Relaxed structures: Fm-3m CdF2(111) on P-3m1 La2O3(0001)

1 cell of CdF2(111) on 1 of La2O3(0001), with [1-10] along [11-20]; the film is strained by +3.2% and +3.2% in the plane and −3.7% along its normal. The learned potential PET-MAD placed the film on the substrate, for up to three pairs of terminations. DFT then relaxed up to 6 Å on each side of the interface, with the rest of the substrate held and the rest of the film rigid, and the same atoms of each slab alone.

The interface (6 Cd, 12 F, 6 La and 9 O atoms), relaxed in r2SCAN+rVV10:
33
Lattice="3.9241 0 0 -1.9621 3.3984 0 0 0 48" pbc="T T F"
O -0.001 2.262 6.768
La 1.959 1.127 7.396
O 0.003 0.007 8.931
La -0.003 2.263 10.425
O 1.964 1.134 11.098
O 0 2.266 12.864
La 1.962 1.133 13.522
O 0 0 15.013
La 0 2.266 16.504
O 1.962 1.133 17.162
O 0.001 2.266 18.945
La 1.962 1.133 19.603
O 0.004 0.001 21.097
La 0.008 2.266 22.597
O 1.969 1.133 23.274
F 0.008 2.265 24.996
Cd 1.97 1.133 25.616
F 0.008 0 26.331
F 1.972 1.133 27.872
Cd 0.01 0 28.59
F 0.011 2.265 29.298
F 0.011 0 30.842
Cd 0.011 2.266 31.565
F 1.973 1.133 32.29
F 0.011 2.266 33.833
Cd 1.973 1.133 34.556
F 0.011 0.001 35.281
F 1.973 1.133 36.812
Cd 0.012 0.001 37.542
F 0.012 2.267 38.25
F 0.013 0.003 39.795
Cd 0.015 2.27 40.531
F 1.974 1.139 41.236

The strained slab of Fm-3m CdF2(111) alone (6 Cd and 12 F atoms), relaxed in r2SCAN+rVV10:
18
Lattice="3.9241 0 0 -1.9621 3.3984 0 0 0 30.24" pbc="T T F"
F 0.017 2.266 6.962
Cd 1.979 1.133 7.668
F 0.017 0 8.38
F 1.978 1.133 9.933
Cd 0.016 0 10.645
F 0.016 2.265 11.36
F 0.016 0 12.901
Cd 0.016 2.266 13.624
F 1.978 1.133 14.349
F 0.016 2.266 15.893
Cd 1.978 1.133 16.616
F 0.016 0 17.34
F 1.978 1.133 18.872
Cd 0.017 0 19.601
F 0.017 2.267 20.309
F 0.018 0.003 21.854
Cd 0.02 2.27 22.591
F 1.979 1.139 23.295
